Relaxed structures from a DFT study of these cases:
- an O vacancy with added F near the interface of amorphous HfO2 on amorphous In3GaZn2O8
- an O vacancy near the interface of amorphous HfO2 on amorphous In3GaZn2O8

They can include metastable forms and reference structures, such as a clean host or a free molecule. Learned potentials proposed many of the starting structures, and made any amorphous part.

A periodic cell (Ga10Hf40In30O159Zn20, charge +2), relaxed in r2SCAN:
259
Lattice="11 0 0 0 11 0 0 0 26.6804" pbc="T T T"
O 4.322 5.742 0.34
In 1.711 9.252 0.281
O 5.06 0 0.518
O 3.466 8.263 0.737
Ga 0.824 4.08 0.756
O 10.495 5.391 0.917
In 9.616 1.828 0.961
Zn 5.061 1.867 1.089
O 0.39 7.784 1.133
O 6.987 5.29 1.438
Zn 6.887 7.38 1.438
O 7.406 9.662 1.494
O 8.836 7.337 1.582
In 9.604 9.383 1.804
O 0.564 2.607 1.917
O 0.69 10.215 1.918
In 1.872 0.958 1.997
O 1.926 5.046 2.001
In 4.856 9.508 1.979
In 3.647 6.504 2.131
Zn 7.211 0.408 2.328
O 3.562 2.163 2.427
In 8.867 5.266 2.35
Ga 0.719 6.454 2.417
O 9.225 0.403 2.483
O 6.413 2.268 2.518
Zn 5.902 4.114 2.47
O 9.134 3.204 2.782
O 5.378 7.607 2.778
O 3.121 10.417 2.946
Zn 3.011 3.797 3.31
O 2.1 7.338 3.311
O 4.586 5.021 3.493
O 5.774 10.701 3.575
O 10.493 5.914 3.678
In 1.533 9.251 3.716
Zn 4.24 0.867 3.837
O 10.256 9.087 3.905
Zn 7.732 2.459 3.971
In 10.976 3.404 3.998
O 0.682 1.292 4.264
O 7.876 5.63 4.258
In 9.944 0.134 4.51
In 5.765 6.581 4.683
In 9.233 7.378 4.693
O 1.846 3.928 4.819
O 8 0.7 4.936
O 7.278 8.096 4.919
In 6.642 9.946 5.357
O 3.503 1.367 5.499
O 7.031 3.12 5.686
O 9.77 3.659 5.671
O 3.833 6.92 5.697
O 1.858 9.326 5.776
Ga 8.075 4.673 5.88
In 1.536 1.196 6.219
In 2.609 5.266 6.223
O 6.312 5.53 6.409
O 4.752 9.725 6.378
O 10.655 0.069 6.524
Ga 3.359 8.482 6.536
O 9.903 7.945 6.578
Ga 4.263 0.439 6.905
In 7.646 1.457 6.921
Zn 5.494 3.614 6.899
Zn 0.311 9.199 6.965
O 7.505 10.386 7.236
O 5.588 1.578 7.446
O 3.814 4.244 7.535
O 8.808 5.338 7.484
O 1.01 5.536 7.479
In 10.565 3.993 7.676
O 2.743 0.34 7.922
O 0.839 2.27 7.932
Ga 9.165 7.071 7.973
O 9.044 2.328 8.133
Zn 6.4 6.093 8.212
O 2.844 8.105 8.283
In 10.316 0.602 8.567
O 6.337 4.097 8.849
O 7.569 7.605 8.82
O 0.481 9.778 8.861
Zn 1.483 6.731 8.955
In 7.082 9.752 9.143
Zn 2.185 1.946 9.303
O 10.441 7.032 9.325
Zn 5.443 1.319 9.43
In 2.619 9.809 9.506
In 4.319 4.494 9.577
O 5.007 10.351 9.629
O 7.289 1.132 9.839
In 8.005 3.34 9.793
O 10.036 4.254 9.816
O 9.081 10.044 9.842
O 4.015 2.456 9.891
O 5.313 6.476 9.866
O 2.658 5.708 10.256
Ga 10.528 8.807 10.278
O 10.456 1.208 10.528
O 2.352 0.459 10.745
O 1.35 8.118 10.748
Ga 9.811 5.907 10.808
In 7.054 7.133 11.027
In 3.796 7.227 11.127
O 1.691 3.007 11.173
O 8.012 5.285 11.217
In 8.598 0.555 11.366
O 9.205 7.665 11.384
O 6.772 9.221 11.351
Ga 5.163 10.158 11.549
In 10.641 3.056 11.554
O 3.592 9.168 11.693
Zn 0.796 0.389 11.816
O 8.529 2.684 11.8
In 3.536 1.97 11.912
O 4.071 4.123 12.078
In 2.044 4.826 12.125
O 5.425 0.927 12.244
O 10.895 5.248 12.209
O 10.775 9.74 12.164
O 5.454 6.794 12.578
In 1.389 8.378 12.815
Zn 8.065 4.213 12.918
O 10.911 1.557 13.107
Ga 5.041 5.113 13.249
O 2.622 6.603 13.223
In 9.214 8.748 13.176
O 8.269 0.026 13.497
O 2.641 1.058 13.592
O 6.371 3.951 13.749
O 5.234 9.955 13.761
O 10.782 7.503 13.921
O 1.252 3.934 14.018
Zn 5.899 8.126 13.982
Hf 6.299 0.563 14.137
O 7.752 7.762 14.125
Zn 3.365 10.402 14.305
O 9.214 4.592 14.424
Hf 0.005 5.586 14.422
Zn 9.81 0.686 14.55
Hf 1.177 2.033 14.689
O 2.282 8.779 14.694
O 4.387 5.285 15.005
O 5.111 1.833 15.195
O 0.49 10.903 15.332
Hf 3.17 6.99 15.355
O 10.323 2.286 15.617
Zn 8.313 6.687 15.57
Hf 5.812 3.851 15.739
O 4.921 8.018 15.662
O 1.52 5.92 15.87
O 6.644 10.71 16.02
O 7.525 2.527 16.13
O 2.429 2.358 16.292
O 7.042 5.306 16.341
O 10.011 5.948 16.281
O 3.211 10.701 16.267
Hf 9.214 3.814 16.409
Hf 1.389 9.728 16.656
Hf 4.183 1.291 16.951
O 7.641 7.886 17.055
Hf 5.855 8.964 17.183
O 4.713 3.421 17.349
O 2.524 7.859 17.282
O 10.818 8.331 17.347
Hf 7.713 0.896 17.424
O 0.073 4.036 17.532
O 9.412 10.684 17.556
Hf 0.651 6.468 17.679
Hf 1.923 3.349 17.952
O 8.565 4.563 18.187
O 5.902 1.261 18.307
O 9.187 2.057 18.273
Hf 7.078 6.016 18.335
Hf 9.033 8.804 18.316
O 5.338 7.419 18.385
O 1.283 10.726 18.415
O 4.526 9.934 18.454
O 7.23 10.01 18.598
O 3.324 1.969 18.736
O 2.147 5.195 18.711
O 0.846 2.148 19.149
Hf 10.46 0.557 19.205
Hf 10.004 3.665 19.446
O 5.947 4.869 19.362
Hf 3.603 8.155 19.358
Hf 5.224 3.048 19.482
O 10.652 5.853 19.463
O 8.344 7.171 19.471
O 1.462 7.718 19.7
O 10.007 9.515 19.941
Hf 2.466 0.698 20.13
Hf 5.869 10.688 20.082
O 6.812 2.459 20.495
O 3.602 6.581 20.626
O 4.487 1.04 20.732
O 9.793 1.929 20.699
O 8.667 4.507 20.707
Hf 1.495 5.788 20.652
O 2.691 9.714 20.694
O 5.04 9.027 20.883
O 0.607 0.182 20.988
O 0.442 4.006 21.042
O 4.252 3.701 21.144
Hf 9.271 6.34 21.151
Hf 0.683 9.074 21.187
O 7.283 10.664 21.436
O 2.26 1.935 21.738
O 0.083 6.991 21.849
Hf 7.481 3.486 22.018
Hf 0.265 2.145 22.107
O 8.014 7.609 22.089
Hf 4.377 5.51 22.223
O 6.389 5.194 22.398
O 2.241 5.656 22.533
Hf 3.881 9.131 22.607
Hf 4.129 2.157 22.673
Hf 8.187 9.521 22.691
O 1.942 8.571 22.804
O 10.208 9.402 22.779
O 4.17 0.031 23.113
O 8.841 5.348 23.065
O 6.175 2.353 23.244
O 8.906 2.602 23.268
O 4.784 7.37 23.258
O 4.019 4.065 23.628
O 0.582 0.678 23.721
O 0.426 3.259 23.821
Hf 7.247 6.578 23.816
Hf 1.344 6.876 23.851
O 7.262 8.633 24.28
O 8.609 10.911 24.259
O 3.206 1.838 24.566
Hf 9.713 4.21 24.557
Hf 7.517 1.691 24.68
Hf 10.501 10.245 24.697
O 6.121 0.182 24.922
O 10.921 5.912 24.903
O 3.733 9.192 24.853
O 5.745 5.801 25.012
O 2.794 6.309 25.055
O 0.582 8.503 25.241
Hf 4.114 0.115 25.272
Hf 1.161 1.895 25.276
O 8.017 3.51 25.466
O 8.407 6.239 25.486
Hf 3.849 4.312 25.608
Hf 4.478 7.384 25.62
Hf 7.27 9.896 26.101
O 10.837 0.559 26.201
O 10.58 3.12 26.202
O 9.278 9.145 26.223
O 2.153 3.51 26.287
Zn 6.745 4.673 26.316
O 5.279 3.144 26.36
Hf 10.017 7.11 26.365
O 2.376 0.309 26.514
O 7.926 0.965 26.634
O 6.035 8.289 26.575

A periodic cell (Ga10Hf40In30O159Zn20, charge +2), relaxed in r2SCAN:
259
Lattice="11 0 0 0 11 0 0 0 26.6804" pbc="T T T"
O 4.324 5.734 0.342
In 1.714 9.244 0.265
O 5.075 10.986 0.51
Ga 0.819 4.074 0.742
O 3.46 8.252 0.742
In 9.609 1.821 0.945
O 10.49 5.382 0.904
Zn 5.07 1.855 1.076
O 0.395 7.77 1.131
O 6.976 5.28 1.435
Zn 6.886 7.369 1.437
O 7.405 9.65 1.497
O 8.835 7.324 1.593
In 9.602 9.372 1.79
O 0.566 2.604 1.908
O 0.687 10.2 1.903
In 1.865 0.945 1.988
O 1.926 5.04 1.98
In 4.858 9.494 1.969
In 3.644 6.499 2.127
Zn 7.204 0.397 2.323
In 8.862 5.241 2.326
O 3.565 2.138 2.405
Ga 0.715 6.437 2.41
O 9.222 0.393 2.465
O 6.401 2.257 2.518
Zn 5.896 4.106 2.477
O 9.126 3.181 2.756
O 5.374 7.594 2.781
O 3.122 10.404 2.933
Zn 3.006 3.777 3.25
O 2.093 7.308 3.325
O 4.572 5.01 3.501
O 5.767 10.681 3.57
O 10.49 5.875 3.663
In 1.536 9.233 3.687
Zn 4.237 0.856 3.829
O 10.257 9.067 3.893
Zn 7.731 2.441 3.958
In 10.975 3.378 3.969
O 0.697 1.256 4.228
O 7.865 5.604 4.236
In 9.937 0.124 4.473
In 9.222 7.351 4.649
In 5.761 6.567 4.682
O 1.855 3.88 4.771
O 7.988 0.673 4.914
O 7.275 8.072 4.917
In 6.629 9.921 5.346
O 3.524 1.35 5.505
O 9.741 3.6 5.628
O 7.005 3.091 5.67
O 3.835 6.918 5.712
O 1.877 9.34 5.747
Ga 8.059 4.639 5.851
In 2.648 5.214 6.138
In 1.542 1.131 6.183
O 6.315 5.498 6.397
O 4.752 9.707 6.4
O 10.63 0.053 6.476
O 9.92 7.876 6.536
Ga 3.349 8.479 6.549
Ga 4.279 0.429 6.922
In 7.63 1.431 6.891
Zn 5.491 3.586 6.932
Zn 0.288 9.175 6.859
O 7.479 10.363 7.228
O 0.997 5.463 7.341
O 5.594 1.564 7.485
O 8.817 5.289 7.459
In 10.556 3.924 7.618
O 3.812 4.27 7.55
O 2.736 0.323 7.902
O 0.828 2.226 7.878
Ga 9.224 7.004 7.946
O 9.024 2.288 8.114
Zn 6.479 6.028 8.204
O 2.811 8.104 8.309
In 10.285 0.553 8.53
O 0.467 9.703 8.728
Zn 1.552 6.616 8.752
O 7.643 7.553 8.815
O 6.354 4.054 8.852
In 7.044 9.749 9.144
Zn 2.182 1.946 9.245
O 10.576 6.999 9.296
Zn 5.462 1.311 9.495
In 2.581 9.848 9.502
In 4.314 4.481 9.598
O 4.969 10.344 9.635
In 8.027 3.288 9.788
O 10.075 4.235 9.757
O 5.36 6.413 9.834
O 9.052 10.027 9.756
O 7.298 1.073 9.913
O 4.008 2.447 9.854
Ga 10.385 8.777 10.071
O 2.593 5.865 10.274
O 10.447 1.13 10.488
O 2.276 0.498 10.726
Ga 9.852 5.841 10.787
O 1.743 3.113 11.046
In 7.106 7.09 11.001
O 8.056 5.256 11.219
In 3.955 7.167 11.157
O 0.864 9.065 11.171
O 9.258 7.633 11.3
O 6.723 9.161 11.305
In 8.58 0.522 11.487
In 10.72 2.989 11.461
O 3.499 9.093 11.573
Ga 5.112 10.123 11.565
Zn 0.646 0.135 11.743
O 8.624 2.698 11.747
In 3.427 1.952 11.868
O 4.098 4.185 12.001
In 2.059 4.851 12.136
O 5.3 0.934 12.175
O 10.923 5.234 12.204
O 5.534 6.763 12.58
O 9.946 10.333 12.712
Zn 8.09 4.121 12.934
In 1.547 8.35 12.909
O 0.123 1.608 13.023
Ga 5.078 5.084 13.249
O 2.726 6.627 13.195
In 9.258 8.521 13.175
O 5.196 9.914 13.643
O 7.966 0.687 13.662
O 2.74 1.07 13.651
O 6.384 3.924 13.783
O 10.9 7.46 13.883
O 1.315 3.953 14.029
Zn 5.932 8.138 13.984
Hf 6.097 0.697 14.109
O 7.753 7.632 14.112
Zn 9.83 0.679 14.326
O 9.213 4.588 14.441
Hf 0.03 5.525 14.432
Zn 3.392 10.407 14.369
Hf 1.21 1.997 14.708
O 2.331 8.772 14.768
O 4.387 5.298 14.991
O 5.019 1.974 15.243
O 0.57 10.942 15.338
Hf 3.221 6.99 15.433
O 10.327 2.282 15.552
Zn 8.306 6.651 15.628
O 4.96 8.037 15.667
Hf 5.788 3.898 15.799
O 1.541 5.934 15.874
O 6.406 10.819 16.071
O 7.487 2.61 16.22
O 2.445 2.348 16.328
O 10.035 5.944 16.279
O 3.243 10.692 16.313
Hf 9.243 3.772 16.41
O 6.961 5.397 16.391
Hf 1.397 9.755 16.679
Hf 4.229 1.278 16.991
O 7.652 7.948 17.042
Hf 5.856 9.007 17.202
O 2.569 7.854 17.32
O 10.84 8.34 17.344
Hf 7.701 0.919 17.399
O 4.693 3.469 17.417
O 0.099 4.033 17.536
O 9.41 10.706 17.543
Hf 0.655 6.463 17.68
Hf 1.959 3.348 17.97
O 9.204 2.079 18.247
O 8.577 4.595 18.173
Hf 9.048 8.829 18.304
O 5.933 1.304 18.359
Hf 7.075 6.04 18.369
O 5.343 7.448 18.406
O 1.288 10.735 18.435
O 4.53 9.971 18.495
O 7.234 10.041 18.593
O 2.151 5.213 18.718
O 3.344 1.96 18.759
Hf 10.461 0.578 19.204
O 0.863 2.155 19.165
Hf 10.005 3.686 19.438
O 5.966 4.899 19.421
Hf 3.609 8.174 19.372
Hf 5.235 3.074 19.51
O 10.657 5.865 19.464
O 8.361 7.207 19.473
O 1.462 7.735 19.715
O 10.014 9.541 19.936
Hf 2.472 0.707 20.148
Hf 5.883 10.719 20.1
O 6.819 2.48 20.527
O 3.604 6.604 20.641
O 9.789 1.947 20.688
O 8.666 4.527 20.701
Hf 1.498 5.801 20.654
O 2.696 9.725 20.714
O 4.497 1.058 20.764
O 5.056 9.052 20.909
O 0.605 0.198 20.996
O 0.439 4.02 21.045
Hf 9.274 6.355 21.149
O 4.234 3.716 21.154
Hf 0.682 9.089 21.19
O 7.308 10.684 21.442
O 2.261 1.944 21.754
O 0.082 6.998 21.855
Hf 7.495 3.51 22.035
Hf 0.262 2.157 22.1
O 8.011 7.611 22.096
Hf 4.376 5.52 22.228
O 6.385 5.205 22.411
O 2.242 5.66 22.536
Hf 3.88 9.138 22.612
Hf 4.132 2.168 22.681
Hf 8.183 9.523 22.696
O 1.937 8.578 22.812
O 10.202 9.403 22.78
O 4.164 0.036 23.125
O 8.837 5.343 23.067
O 6.179 2.369 23.256
O 8.916 2.601 23.272
O 4.778 7.375 23.275
O 4.019 4.074 23.634
O 0.578 0.678 23.72
O 0.432 3.262 23.821
Hf 7.247 6.58 23.822
Hf 1.344 6.879 23.848
O 7.255 8.635 24.288
O 8.608 10.91 24.265
O 3.208 1.846 24.574
Hf 9.717 4.208 24.556
Hf 7.516 1.69 24.678
Hf 10.499 10.247 24.695
O 6.121 0.181 24.915
O 10.919 5.913 24.898
O 3.725 9.194 24.865
O 5.746 5.802 25.017
O 2.787 6.309 25.063
O 0.574 8.501 25.242
Hf 4.114 0.116 25.271
Hf 1.163 1.892 25.27
O 8.024 3.505 25.473
O 8.405 6.239 25.491
Hf 3.847 4.308 25.61
Hf 4.475 7.379 25.616
Hf 7.26 9.894 26.102
O 10.837 0.556 26.202
O 10.581 3.112 26.196
O 9.272 9.14 26.226
O 2.152 3.505 26.284
Zn 6.741 4.664 26.312
O 5.28 3.138 26.355
Hf 10.018 7.107 26.36
O 2.376 0.304 26.512
O 7.914 0.96 26.637
O 6.026 8.286 26.585

A periodic cell (Ga10Hf40In30O159Zn20, charge +1, net moment 1 μB), relaxed in r2SCAN:
259
Lattice="11 0 0 0 11 0 0 0 26.6804" pbc="T T T"
O 4.314 5.713 0.326
In 1.718 9.244 0.283
O 5.059 10.973 0.508
Ga 0.825 4.063 0.747
O 3.469 8.239 0.727
O 10.496 5.372 0.9
In 9.61 1.812 0.95
Zn 5.05 1.846 1.07
O 0.401 7.757 1.118
O 6.97 5.272 1.431
Zn 6.892 7.372 1.431
O 7.42 9.634 1.477
O 8.843 7.316 1.565
In 9.62 9.362 1.805
O 0.542 2.596 1.895
O 0.705 10.181 1.925
O 1.919 5.007 2.024
In 4.847 9.486 1.979
In 1.842 0.944 2.057
In 3.651 6.469 2.121
Zn 7.224 0.374 2.324
In 8.859 5.253 2.328
O 3.546 2.154 2.401
Ga 0.725 6.438 2.41
O 9.235 0.382 2.476
O 6.382 2.228 2.524
Zn 5.903 4.086 2.479
O 9.108 3.188 2.755
O 5.378 7.581 2.765
O 3.131 10.399 2.967
Zn 3.005 3.762 3.347
O 2.113 7.31 3.305
O 4.574 4.993 3.495
O 5.798 10.661 3.567
O 10.505 5.868 3.669
Zn 4.299 0.875 3.786
In 1.563 9.22 3.761
O 10.279 9.062 3.906
Zn 7.73 2.419 3.958
In 10.95 3.429 3.967
O 0.703 1.297 4.208
O 7.877 5.62 4.233
In 9.978 0.121 4.512
In 5.771 6.562 4.673
In 9.245 7.359 4.7
O 8.025 0.676 4.937
O 1.84 3.813 4.894
O 7.281 8.069 4.933
O 3.554 1.422 5.43
In 6.665 9.928 5.37
O 7.031 3.092 5.664
O 9.765 3.662 5.663
O 3.867 6.882 5.75
O 1.888 9.187 5.829
Ga 8.064 4.655 5.852
In 1.568 1.447 6.158
In 2.622 5.234 6.242
O 6.303 5.483 6.384
O 4.756 9.734 6.384
O 10.741 0.14 6.511
O 9.889 8.007 6.571
Ga 3.416 8.443 6.587
Ga 4.269 0.471 6.833
In 7.658 1.45 6.921
Zn 5.49 3.589 6.886
Zn 0.309 9.252 6.946
O 7.518 10.381 7.249
O 5.598 1.565 7.448
O 8.792 5.392 7.439
O 0.983 5.586 7.426
O 3.801 4.183 7.551
In 10.529 4.042 7.674
O 2.736 0.47 7.835
O 0.846 2.368 7.935
Ga 9.137 7.13 7.955
O 9.044 2.341 8.135
Zn 6.476 6.062 8.178
O 2.979 8.124 8.42
In 10.353 0.637 8.554
O 6.368 4.076 8.828
O 7.555 7.63 8.816
O 0.522 9.787 8.861
Zn 1.371 6.689 8.961
In 7.098 9.775 9.169
Zn 2.17 2.095 9.328
O 10.397 7.054 9.312
Zn 5.437 1.29 9.426
In 2.624 10.014 9.374
In 4.374 4.474 9.59
O 4.93 10.334 9.651
O 7.283 1.099 9.846
In 8.016 3.333 9.808
O 10.031 4.282 9.813
O 5.354 6.448 9.791
O 9.122 10.057 9.837
O 4.038 2.452 9.907
O 2.674 5.685 10.166
Ga 10.55 8.811 10.29
O 10.477 1.245 10.517
In 3.708 7.47 10.499
O 2.35 0.521 10.739
O 1.337 7.991 10.733
Ga 9.791 5.93 10.819
In 7.02 7.145 11.058
O 1.705 3.057 11.162
O 7.999 5.297 11.217
O 6.741 9.243 11.315
In 8.627 0.565 11.364
O 9.191 7.684 11.392
In 10.66 3.089 11.577
Ga 5.111 10.134 11.587
O 3.549 9.104 11.737
Zn 0.8 0.391 11.812
O 8.543 2.694 11.805
In 3.545 1.998 11.932
O 4.081 4.141 12.065
In 2.082 4.902 12.068
O 10.843 9.714 12.129
O 5.41 0.921 12.246
O 10.913 5.27 12.19
O 5.426 6.83 12.54
In 1.473 8.355 12.794
Zn 8.11 4.245 12.926
O 10.908 1.549 13.102
Ga 5.07 5.162 13.197
In 9.253 8.761 13.185
O 8.282 0.034 13.5
O 2.321 6.48 13.469
O 2.645 1.05 13.59
O 6.394 3.985 13.713
O 5.233 9.946 13.747
O 1.259 3.907 13.985
O 10.8 7.557 13.955
Zn 5.881 8.097 13.962
Hf 6.309 0.554 14.119
O 7.756 7.796 14.123
Zn 3.372 10.398 14.32
O 9.289 4.643 14.402
Hf 0.127 5.638 14.413
Zn 9.814 0.69 14.564
Hf 1.183 2.043 14.674
O 2.308 8.777 14.725
O 4.421 5.302 14.976
O 5.134 1.854 15.159
O 0.493 10.902 15.335
Hf 3.163 6.955 15.387
Zn 8.37 6.703 15.531
O 10.329 2.292 15.618
Hf 5.84 3.871 15.695
O 4.92 8.013 15.659
O 1.571 5.832 15.982
O 6.627 10.713 16.011
O 7.553 2.535 16.112
O 2.444 2.384 16.274
O 7.094 5.306 16.305
O 10.062 5.971 16.278
O 3.224 10.725 16.28
Hf 9.24 3.852 16.369
Hf 1.401 9.728 16.639
Hf 4.201 1.331 16.915
O 7.651 7.88 17.042
Hf 5.86 8.955 17.163
O 4.756 3.433 17.322
O 2.531 7.854 17.309
O 10.83 8.342 17.35
Hf 7.721 0.905 17.406
O 0.055 4.016 17.545
O 9.416 10.682 17.538
Hf 0.655 6.48 17.709
Hf 1.911 3.353 17.939
O 8.574 4.553 18.17
O 5.904 1.26 18.289
O 9.174 2.031 18.304
Hf 7.097 6.011 18.307
Hf 9.033 8.806 18.299
O 5.346 7.402 18.37
O 1.29 10.72 18.41
O 4.537 9.904 18.459
O 7.238 10.009 18.586
O 3.333 1.986 18.715
O 2.149 5.171 18.741
O 0.85 2.135 19.143
Hf 10.461 0.544 19.202
O 5.965 4.87 19.347
Hf 3.61 8.139 19.34
Hf 9.999 3.646 19.44
Hf 5.236 3.052 19.46
O 10.652 5.837 19.472
O 8.355 7.162 19.455
O 1.454 7.698 19.7
O 10.007 9.509 19.933
Hf 2.474 0.688 20.099
Hf 5.873 10.676 20.066
O 6.812 2.451 20.485
O 3.604 6.577 20.628
O 4.489 1.026 20.713
O 9.8 1.911 20.707
O 8.662 4.496 20.696
Hf 1.493 5.768 20.66
O 2.699 9.7 20.677
O 5.055 9.016 20.883
O 0.62 0.168 20.979
O 0.438 3.991 21.044
O 4.262 3.692 21.129
Hf 9.271 6.327 21.142
Hf 0.689 9.064 21.175
O 7.288 10.655 21.424
O 2.27 1.923 21.717
O 0.081 6.976 21.853
Hf 7.482 3.473 22.011
Hf 0.279 2.128 22.099
O 8.015 7.597 22.077
Hf 4.382 5.498 22.212
O 6.392 5.182 22.39
O 2.246 5.64 22.533
Hf 3.888 9.116 22.591
Hf 4.132 2.141 22.655
Hf 8.191 9.51 22.677
O 1.947 8.558 22.79
O 10.212 9.392 22.768
O 4.168 0.018 23.101
O 8.841 5.332 23.056
O 6.175 2.337 23.233
O 8.901 2.588 23.265
O 4.792 7.355 23.251
O 4.022 4.048 23.611
O 0.591 0.66 23.717
O 0.43 3.239 23.813
Hf 7.248 6.565 23.807
Hf 1.344 6.867 23.844
O 8.611 10.899 24.248
O 7.267 8.622 24.266
Hf 9.717 4.189 24.547
O 3.21 1.829 24.555
Hf 7.513 1.677 24.674
Hf 10.503 10.228 24.69
O 3.74 9.175 24.84
O 6.121 0.165 24.912
O 10.922 5.896 24.888
O 5.745 5.781 25.003
O 2.794 6.294 25.044
O 0.588 8.488 25.233
Hf 4.111 0.098 25.262
Hf 1.165 1.871 25.278
O 8.018 3.495 25.461
O 8.407 6.229 25.475
Hf 3.85 4.287 25.59
Hf 4.478 7.365 25.61
Hf 7.273 9.877 26.09
O 10.833 0.537 26.195
O 10.579 3.098 26.184
O 9.281 9.125 26.208
O 5.282 3.114 26.334
O 2.15 3.503 26.272
Zn 6.741 4.654 26.31
Hf 10.021 7.096 26.351
O 2.374 0.293 26.496
O 7.921 0.947 26.625
O 6.041 8.265 26.556
